Relaxed surfaces of FePd4 (C2/m)

Miller indices refer to the conventional cell with roughly a = 14.1 Å, b = 2.8 Å, c = 11.6 Å, beta = 105.4°. A slab's termination, or an adsorbate's site, needn't be the most stable one. Unless it was free, the lattice is the bulk crystal's, which may come from another functional.

A (001) slab (3 Fe and 12 Pd atoms, net moment 13.7 μB), relaxed in r2SCAN:
15
Lattice="2.7626 0 0 -1.3813 7.0419 0 0 0 23.1951" pbc="T T F"
Pd 1.381 0.629 7.126
Pd 1.381 5.342 7.134
Pd 0 2.981 7.185
Fe 0 6.089 9.225
Pd 0 1.29 9.416
Pd 1.381 3.838 9.425
Fe 0 0 11.598
Pd 1.381 2.2 11.633
Pd 0 4.842 11.562
Pd 0 3.204 13.771
Pd 1.381 5.752 13.779
Fe 1.381 0.952 13.97
Pd 1.381 4.061 16.01
Pd 0 1.7 16.061
Pd 0 6.413 16.07

A (20-1) slab (6 Fe and 24 Pd atoms, net moment 27.8 μB), relaxed in r2SCAN:
30
Lattice="2.7626 0 0 1.3813 11.9026 0 0 0 25.388" pbc="T T F"
Pd 2.763 7.922 7.139
Pd 1.381 10.321 7.143
Pd 1.381 5.494 7.206
Pd 1.381 0.755 7.293
Pd 2.763 3.13 7.419
Fe 2.763 4.884 9.338
Fe 1.381 2.191 9.404
Pd 1.381 7.116 9.378
Pd 2.763 9.593 9.378
Fe 1.381 11.832 9.387
Pd 1.381 3.947 11.367
Pd 2.763 1.584 11.506
Pd 2.763 6.312 11.561
Pd 1.381 8.748 11.61
Pd 2.763 11.133 11.603
Pd 2.763 3.144 13.785
Pd 1.381 5.529 13.778
Pd 2.763 7.965 13.827
Pd 1.381 0.791 13.882
Pd 1.381 10.331 14.021
Fe 2.763 0.184 15.984
Fe 1.381 2.446 16.001
Pd 2.763 4.685 16.01
Pd 1.381 7.161 16.01
Fe 2.763 9.393 16.05
Pd 2.763 11.147 17.969
Pd 2.763 1.62 18.095
Pd 1.381 3.956 18.245
Pd 2.763 6.355 18.249
Pd 1.381 8.783 18.182

A (112) slab (15 Fe and 60 Pd atoms, net moment 69.5 μB), relaxed in r2SCAN:
75
Lattice="7.1761 0 0 -1.9079 12.713 0 0 0 25.4723" pbc="T T F"
Pd 5.696 8.103 7.238
Pd -0.486 10.707 7.216
Pd 2.279 0.572 7.28
Pd 3.394 3.071 7.307
Pd 4.629 5.516 7.279
Pd 3.142 7.642 7.953
Pd 4.178 10.269 7.964
Fe 5.192 12.64 8.086
Fe 1.073 2.578 8.23
Fe 2.221 5.168 8.162
Pd 0.615 7.181 8.641
Pd 5.794 2.093 8.692
Pd -0.297 4.633 8.663
Pd 1.616 9.789 8.667
Pd 2.68 12.358 8.654
Pd 3.05 1.701 9.633
Pd 4.209 4.192 9.621
Pd 5.234 6.781 9.581
Pd -0.951 9.373 9.571
Pd -0.003 11.92 9.597
Pd 2.637 6.341 10.34
Fe 4.643 11.398 10.269
Fe 0.546 1.267 10.355
Fe 1.679 3.869 10.374
Pd 3.67 8.96 10.36
Pd 5.291 0.812 11.119
Pd 6.406 3.324 11.128
Pd 0.106 5.898 11.1
Pd 1.093 8.514 11.113
Pd 2.173 11.078 11.118
Pd 2.447 0.45 11.976
Pd 3.658 2.916 11.974
Pd 4.714 5.495 11.965
Pd 5.69 8.088 11.952
Pd -0.595 10.659 11.953
Fe 0 0 12.736
Pd 2.123 5.034 12.709
Fe 4.113 10.121 12.669
Fe 1.156 2.592 12.803
Pd 3.145 7.679 12.763
Pd 5.863 2.054 13.52
Pd -0.422 4.625 13.521
Pd 0.554 7.217 13.507
Pd 1.61 9.797 13.498
Pd 2.821 12.263 13.496
Pd -1.138 9.389 14.345
Pd 3.095 1.635 14.355
Pd 4.175 4.199 14.36
Pd 5.162 6.815 14.372
Pd -0.023 11.901 14.353
Pd 1.598 3.753 15.112
Pd 2.631 6.372 15.132
Fe 3.589 8.844 15.099
Fe 4.722 11.446 15.117
Fe 0.625 1.315 15.203
Pd 2.218 11.012 15.84
Pd 5.271 0.793 15.876
Pd 6.219 3.34 15.902
Pd 0.034 5.932 15.892
Pd 1.059 8.521 15.851
Pd 2.588 0.355 16.818
Pd 3.652 2.923 16.806
Pd 4.653 5.532 16.831
Pd 5.566 8.08 16.809
Pd -0.526 10.62 16.78
Fe 4.195 10.135 17.242
Fe 3.047 7.545 17.31
Fe 0.076 0.073 17.386
Pd 1.09 2.443 17.508
Pd 2.126 5.071 17.519
Pd -0.428 4.61 18.234
Pd 0.639 7.197 18.193
Pd 1.875 9.642 18.165
Pd 2.989 12.141 18.192
Pd 5.754 2.006 18.257

A (310) slab (15 Fe and 60 Pd atoms, net moment 69.6 μB), relaxed in r2SCAN:
75
Lattice="8.1707 0 0 -2.6098 11.3102 0 0 0 25.6119" pbc="T T F"
Pd 0.213 5.077 7.233
Pd 2.933 5.084 7.211
Pd 5.642 5.081 7.209
Pd 7.009 2.805 7.746
Pd 1.724 2.762 7.772
Fe 4.334 2.99 7.88
Pd 5.434 0.647 8.129
Pd 0.262 0.494 8.178
Fe 2.83 0.559 8.259
Pd 4.256 9.618 8.513
Pd 1.374 9.652 8.488
Fe -1.295 9.453 8.594
Pd 0.102 7.296 8.847
Pd 2.836 7.297 8.898
Pd 5.575 7.29 8.854
Pd 1.52 4.917 9.555
Pd 4.227 4.925 9.559
Pd 6.959 4.919 9.557
Pd 0.29 2.541 10.127
Pd 5.588 2.579 10.086
Fe 2.931 2.701 10.063
Fe 1.454 0.301 10.419
Pd 7.006 0.248 10.529
Pd 4.068 0.333 10.459
Fe 5.509 9.196 10.737
Pd -0.013 9.342 10.802
Pd 2.861 9.331 10.879
Pd -1.306 7.011 11.289
Pd 1.433 7.008 11.311
Pd 4.172 7.025 11.332
Pd 0.108 4.619 11.911
Pd 2.811 4.602 11.899
Pd 5.556 4.622 11.929
Pd 4.14 2.276 12.39
Fe 1.495 2.416 12.448
Pd 7.044 2.254 12.497
Pd 2.587 0.044 12.74
Fe 0 0 12.806
Pd 2.973 11.266 12.872
Pd -1.483 9.056 13.115
Fe 4.066 8.894 13.163
Pd 1.421 9.034 13.222
Pd 0.005 6.689 13.682
Pd 2.75 6.709 13.713
Pd 5.453 6.692 13.7
Pd 1.389 4.285 14.28
Pd 4.128 4.302 14.301
Pd 6.867 4.299 14.323
Pd 2.7 1.979 14.733
Pd 5.574 1.968 14.81
Fe 0.052 2.114 14.875
Pd -1.445 11.062 15.083
Pd 1.493 10.977 15.153
Fe 4.107 11.01 15.193
Fe 2.63 8.609 15.549
Pd -0.027 8.731 15.526
Pd 5.271 8.77 15.484
Pd -1.398 6.391 16.055
Pd 1.334 6.385 16.053
Pd 4.04 6.393 16.057
Pd 2.725 4.013 16.714
Pd -0.015 4.02 16.758
Pd 5.459 4.015 16.764
Fe 6.856 1.857 17.018
Pd 1.305 1.692 17.099
Pd 4.187 1.658 17.124
Fe 2.731 10.751 17.353
Pd 5.299 10.817 17.434
Pd 0.127 10.663 17.483
Fe 1.227 8.32 17.732
Pd 3.837 8.548 17.84
Pd -1.448 8.505 17.866
Pd -0.081 6.229 18.403
Pd 2.628 6.226 18.401
Pd 5.348 6.233 18.379

A (100) slab (6 Fe and 24 Pd atoms, net moment 27.6 μB), relaxed in r2SCAN:
30
Lattice="2.7626 0 0 0 11.6074 0 0 0 28.3254" pbc="T T F"
Pd 0 1.288 7.31
Pd 0 3.86 8.03
Pd 1.381 11.08 8.764
Pd 0 6.427 8.949
Fe 1.381 2.056 9.334
Pd 0 9.061 9.935
Pd 1.381 4.461 10.294
Fe 0 11.475 10.9
Pd 1.381 7.108 11.205
Pd 0 2.438 11.528
Fe 1.381 9.612 12.154
Pd 0 5.104 12.573
Pd 1.381 0.566 12.964
Pd 0 7.75 13.447
Pd 1.381 3.155 13.958
Pd 0 10.289 14.367
Pd 1.381 5.695 14.878
Pd 0 1.271 15.361
Pd 1.381 8.34 15.753
Fe 0 3.832 16.172
Pd 1.381 11.007 16.797
Pd 0 6.336 17.12
Fe 1.381 1.97 17.426
Pd 0 8.984 18.031
Pd 1.381 4.384 18.39
Fe 0 11.388 18.991
Pd 1.381 7.018 19.376
Pd 0 2.365 19.561
Pd 1.381 9.584 20.296
Pd 1.381 0.549 21.015

A (312) slab (15 Fe and 60 Pd atoms, net moment 69.7 μB), relaxed in r2SCAN:
75
Lattice="8.1707 0 0 0.1924 12.8539 0 0 0 24.2392" pbc="T T F"
Pd 4.303 11.851 7.149
Pd 1.618 11.866 7.187
Pd 7.042 11.862 7.18
Pd 0.109 1.303 7.585
Pd 5.383 1.332 7.569
Fe 2.764 1.145 7.668
Pd 1.647 3.465 8.028
Pd 6.824 3.599 8.016
Fe 4.232 3.504 8.178
Pd 3.084 5.736 8.446
Pd 0.216 5.784 8.453
Fe 5.72 5.863 8.603
Pd 4.317 8.101 8.736
Pd 1.58 8.125 8.784
Pd 7.013 8.104 8.757
Pd 0.211 10.52 9.148
Pd 2.918 10.493 9.108
Pd 5.655 10.489 9.107
Fe 1.54 12.824 9.517
Pd 4.015 0.041 9.61
Pd 6.893 0.024 9.652
Fe 2.834 2.326 10.015
Pd 0.221 2.289 10.119
Pd 5.47 2.361 10.084
Pd 6.959 4.624 10.524
Fe 4.29 4.71 10.541
Pd 1.666 4.572 10.553
Pd 0.166 6.979 10.906
Pd 2.901 6.969 10.881
Pd 5.596 6.968 10.872
Pd 1.509 9.384 11.244
Pd 4.239 9.38 11.228
Pd 6.978 9.393 11.265
Fe 8.292 11.622 11.586
Pd 2.743 11.775 11.6
Pd 5.648 11.72 11.683
Fe 1.401 1.167 12.12
Pd 3.992 1.227 12.074
Pd 6.981 1.106 12.165
Pd 0.252 3.412 12.639
Pd 5.517 3.467 12.557
Fe 2.873 3.565 12.653
Pd 1.486 5.802 12.996
Pd 4.187 5.794 12.974
Pd 6.927 5.807 13.011
Pd 2.828 8.208 13.333
Pd 5.569 8.219 13.367
Pd 8.264 8.218 13.358
Fe 6.875 10.477 13.699
Pd 1.328 10.615 13.686
Pd 4.207 10.563 13.715
Pd 2.581 0.044 14.12
Fe 8.139 0.007 14.225
Pd 5.696 12.826 14.155
Pd 4.08 2.309 14.587
Pd 6.957 2.292 14.629
Fe 1.455 2.363 14.722
Pd 0.076 4.694 15.131
Pd 2.784 4.667 15.091
Pd 5.511 4.698 15.132
Pd 1.415 7.062 15.455
Pd 4.152 7.083 15.482
Pd 6.848 7.086 15.503
Fe 5.446 9.324 15.637
Pd 2.779 9.403 15.787
Pd 8.081 9.451 15.793
Fe 6.934 11.683 16.062
Pd 4.341 11.588 16.223
Pd 1.347 11.721 16.211
Fe 0.038 1.188 16.571
Pd 2.693 1.03 16.654
Pd 5.59 1.001 16.67
Pd 1.377 3.321 17.052
Pd 4.124 3.325 17.06
Pd 6.862 3.336 17.09

A (201) slab (12 Fe and 48 Pd atoms, net moment 55.1 μB), relaxed in r2SCAN:
60
Lattice="2.7626 0 0 0 30.1308 0 0 0 24.7553" pbc="T T F"
Pd 1.381 12.774 7.729
Pd 0 27.548 7.655
Fe 0 30.014 7.677
Pd 1.381 9.8 7.812
Pd 0 24.685 7.911
Pd 1.381 7.024 8.036
Pd 0 21.946 8.186
Pd 1.381 4.36 8.462
Pd 0 19.298 8.614
Pd 1.381 1.677 8.796
Pd 0 16.555 8.943
Fe 0 14.05 9.434
Fe 1.381 28.962 9.408
Pd 0 11.338 9.572
Pd 1.381 26.277 9.637
Pd 0 8.525 9.822
Fe 0 5.929 9.968
Pd 1.381 23.475 9.964
Fe 1.381 20.887 10.132
Pd 0 3.359 10.635
Pd 1.381 18.319 10.763
Pd 0 0.548 10.911
Pd 1.381 15.582 11.075
Pd 1.381 12.869 11.327
Pd 0 27.91 11.326
Pd 1.381 10.072 11.611
Pd 0 25.066 11.726
Pd 1.381 7.225 11.809
Pd 0 22.224 11.978
Fe 1.381 4.748 12.327
Fe 0 19.732 12.429
Pd 1.381 2.255 12.777
Pd 0 17.254 12.947
Pd 1.381 29.544 13.029
Pd 0 14.407 13.144
Pd 0 11.61 13.428
Pd 1.381 26.701 13.429
Pd 0 8.898 13.68
Pd 1.381 23.931 13.845
Pd 0 6.16 13.992
Pd 1.381 21.12 14.12
Fe 0 3.592 14.623
Pd 0 1.004 14.791
Fe 1.381 18.55 14.787
Pd 1.381 15.954 14.933
Pd 0 28.333 15.119
Pd 1.381 13.141 15.183
Fe 1.381 10.429 15.321
Fe 0 25.648 15.347
Pd 1.381 7.924 15.812
Pd 0 22.802 15.959
Pd 1.381 5.181 16.141
Pd 0 20.119 16.293
Pd 1.381 2.534 16.569
Pd 0 17.455 16.719
Pd 1.381 29.925 16.845
Pd 0 14.679 16.943
Pd 0 11.705 17.027
Fe 1.381 24.596 17.078
Pd 1.381 27.062 17.1

A (31-2) slab (15 Fe and 60 Pd atoms, net moment 69.2 μB), relaxed in r2SCAN:
75
Lattice="8.1707 0 0 2.7587 11.6606 0 0 0 26.1406" pbc="T T F"
Pd 4.179 1.905 7.352
Pd 7.112 1.861 7.358
Fe 1.514 2.039 7.488
Pd 1.422 4.455 8.047
Pd 4.15 4.494 8.11
Pd 6.879 4.468 8.083
Pd 2.635 0.012 8.536
Pd 8.402 11.579 8.593
Fe 0.026 0.039 8.702
Pd 4.051 7.088 8.894
Pd 6.783 7.084 8.907
Pd 9.501 7.166 8.892
Fe 8.299 2.713 9.486
Pd 2.798 2.586 9.571
Pd 5.662 2.565 9.6
Pd 3.926 9.702 9.69
Fe 9.467 9.529 9.765
Pd 6.858 9.705 9.751
Pd 2.728 5.185 10.368
Pd 5.469 5.167 10.368
Pd 8.175 5.157 10.352
Fe 6.82 0.637 10.749
Pd 1.27 0.674 10.792
Pd 4.212 0.617 10.874
Pd 2.664 7.801 11.171
Pd 5.397 7.808 11.166
Pd 8.135 7.814 11.195
Pd 1.337 3.24 11.787
Fe 6.849 3.39 11.796
Pd 4.224 3.243 11.876
Pd 2.506 10.386 11.99
Fe 8.041 10.255 12.085
Pd 5.415 10.393 12.08
Pd 4.062 5.845 12.659
Pd 6.766 5.827 12.654
Pd 9.504 5.836 12.67
Pd 7.959 1.338 12.988
Fe 5.368 1.317 13.07
Pd 2.778 1.297 13.153
Pd 3.992 8.46 13.47
Pd 6.729 8.468 13.487
Pd 9.434 8.45 13.482
Pd 8.081 3.902 14.061
Fe 5.455 4.04 14.056
Pd 2.819 3.91 14.15
Fe 6.646 10.906 14.345
Pd 9.271 11.053 14.264
Pd 3.988 11.055 14.353
Pd 5.36 6.481 14.946
Pd 2.661 6.495 14.97
Pd 8.099 6.487 14.975
Pd 1.296 1.961 15.348
Pd 6.525 2.018 15.266
Fe 3.917 1.998 15.392
Pd 2.597 9.11 15.773
Pd 5.321 9.138 15.789
Pd 8.027 9.129 15.773
Pd 6.638 4.591 16.389
Fe 4.029 4.766 16.376
Pd 5.075 0.07 16.541
Pd 1.399 4.593 16.451
Pd 7.939 0.049 16.569
Fe 5.197 11.583 16.655
Pd 3.995 7.129 17.249
Pd 6.713 7.212 17.234
Pd 9.445 7.207 17.247
Fe 2.54 2.596 17.439
Pd 5.094 2.717 17.548
Pd 8.102 2.623 17.605
Pd 9.346 9.802 18.031
Pd 3.903 9.841 18.094
Pd 6.617 9.827 18.057
Fe 1.052 0.596 18.652
Pd 6.558 0.73 18.788
Pd 3.625 0.774 18.783

A (11-3) slab (15 Fe and 60 Pd atoms, net moment 69.6 μB), relaxed in r2SCAN with the first 25 atoms held:
75
Lattice="7.1761 0 0 2.6093 13.5116 0 0 0 24.8322" pbc="T T F"
Fe 5.507 0.275 10.931
Fe 6.113 3.03 10.915
Fe 6.718 5.784 10.9
Pd 7.162 8.389 10.948
Pd 7.672 11.182 10.883
Pd 3.011 0.871 11.636
Pd 5.087 11.66 11.648
Pd 3.669 3.529 11.698
Pd 4.246 6.209 11.727
Pd 4.618 8.916 11.688
Pd 0.271 1.365 12.353
Pd 0.848 4.045 12.381
Pd 1.507 6.703 12.443
Pd 2.04 9.426 12.432
Pd 2.508 12.17 12.391
Fe 6.186 7.299 13.149
Pd 7.141 12.697 13.132
Fe 4.975 1.79 13.179
Fe 5.581 4.544 13.164
Pd 6.63 9.903 13.196
Pd 2.479 2.385 13.885
Pd 3.137 5.044 13.947
Pd 4.087 10.43 13.937
Pd 4.555 13.174 13.896
Pd 3.714 7.724 13.975
Pd 5.726 5.852 7.225
Pd 6.149 8.587 7.242
Pd 6.658 11.335 7.246
Pd 4.875 0.442 7.331
Pd 5.439 3.158 7.328
Pd 2.002 1.045 7.939
Pd 3.603 9.102 7.916
Pd 3.934 11.851 7.913
Pd 2.592 3.729 7.976
Pd 3.153 6.389 7.954
Fe 6.753 1.488 8.618
Fe 7.329 4.344 8.608
Pd 7.749 6.844 8.631
Pd 8.237 9.611 8.59
Fe 8.67 12.117 8.641
Pd 5.617 10.133 9.428
Pd 6.148 12.866 9.424
Pd 4.229 2.007 9.466
Pd 4.797 4.688 9.488
Pd 5.174 7.375 9.459
Pd 1.368 2.552 10.125
Pd 3.025 10.632 10.147
Pd 3.378 13.356 10.105
Pd 2.042 5.201 10.204
Pd 2.563 7.903 10.177
Pd 6.928 2.874 14.611
Pd 7.529 5.544 14.626
Pd 6.56 0.176 14.651
Pd 8.172 8.217 14.688
Pd 8.698 10.935 14.691
Fe 5.094 6.051 15.342
Pd 4.005 0.703 15.369
Fe 4.451 3.26 15.402
Fe 5.659 8.835 15.388
Pd 6.115 11.467 15.382
Pd 1.398 1.176 16.197
Pd 1.866 3.884 16.173
Pd 2.577 6.546 16.217
Pd 3.507 11.958 16.242
Pd 3.073 9.258 16.29
Pd 7.049 7.043 16.849
Pd 6.026 1.708 16.882
Pd 6.359 4.408 16.862
Pd 7.531 9.74 16.944
Pd 8.155 12.477 16.902
Fe 4.678 7.549 17.21
Fe 3.944 4.697 17.308
Fe 5.126 10.363 17.336
Pd 3.487 2.232 17.575
Pd 5.604 12.922 17.608

A (31-3) slab (15 Fe and 60 Pd atoms, net moment 69.2 μB), relaxed in r2SCAN with the first 27 atoms held:
75
Lattice="8.1707 0 0 1.3576 12.53 0 0 0 24.5533" pbc="T T F"
Pd 3.936 11.402 10.588
Pd 6.637 11.376 10.586
Pd 9.369 11.371 10.594
Pd 5.14 1.552 10.932
Fe 2.501 1.477 11.026
Pd 8.013 1.583 11.015
Pd 5.179 4.254 11.398
Fe 2.566 4.262 11.467
Pd 8.124 4.27 11.536
Pd 5.291 6.941 11.919
Fe 2.631 7.046 11.909
Pd 8.164 6.971 12.002
Pd 2.554 9.651 12.346
Pd 5.292 9.683 12.34
Pd 8.024 9.678 12.348
Pd 5.236 12.441 12.715
Pd 7.968 12.436 12.723
Pd 2.535 12.468 12.717
Pd 3.739 2.618 13.061
Pd 6.612 2.648 13.144
Fe 1.1 2.543 13.155
Pd 3.778 5.319 13.528
Fe 1.165 5.327 13.596
Pd 6.723 5.335 13.665
Pd 3.889 8.006 14.049
Fe 1.23 8.112 14.038
Pd 6.762 8.037 14.132
Pd 8.021 2.203 7.315
Pd 2.85 2.076 7.402
Fe 5.364 2.323 7.461
Pd 2.906 4.828 7.725
Pd 8.098 4.891 7.72
Fe 5.479 4.954 7.826
Pd 2.648 7.518 8.073
Pd 5.354 7.484 8.054
Pd 8.092 7.569 8.095
Pd 5.301 10.342 8.448
Pd 2.577 10.256 8.482
Pd 8.027 10.28 8.468
Pd 6.513 0.472 8.783
Fe 3.908 0.304 8.909
Pd 1.271 0.459 8.858
Fe 4.018 3.225 9.345
Pd 1.39 3.195 9.415
Pd 6.663 3.239 9.37
Pd 6.72 5.925 9.833
Fe 4.055 6.009 9.751
Pd 1.429 5.896 9.857
Pd 1.254 8.598 10.215
Pd 3.953 8.587 10.198
Pd 6.68 8.633 10.202
Pd 1.174 10.738 14.459
Pd 3.902 10.737 14.489
Pd 6.629 10.755 14.47
Pd 2.477 0.983 14.845
Pd 5.223 0.957 14.853
Pd 7.947 0.997 14.862
Pd 2.297 3.69 15.175
Pd 5.163 3.677 15.213
Fe 7.82 3.583 15.311
Pd 2.311 6.402 15.677
Pd 5.32 6.401 15.821
Fe 7.911 6.524 15.777
Fe 8.009 9.213 16.036
Pd 2.402 9.076 16.166
Pd 5.398 9.108 16.223
Pd 7.968 11.747 16.604
Pd 2.52 11.848 16.582
Pd 5.243 11.848 16.593
Pd 3.803 2.019 16.952
Pd 1.076 2.063 16.977
Pd 6.537 2.074 17.001
Fe 6.433 4.56 17.173
Pd 0.819 4.767 17.246
Pd 3.773 4.703 17.278
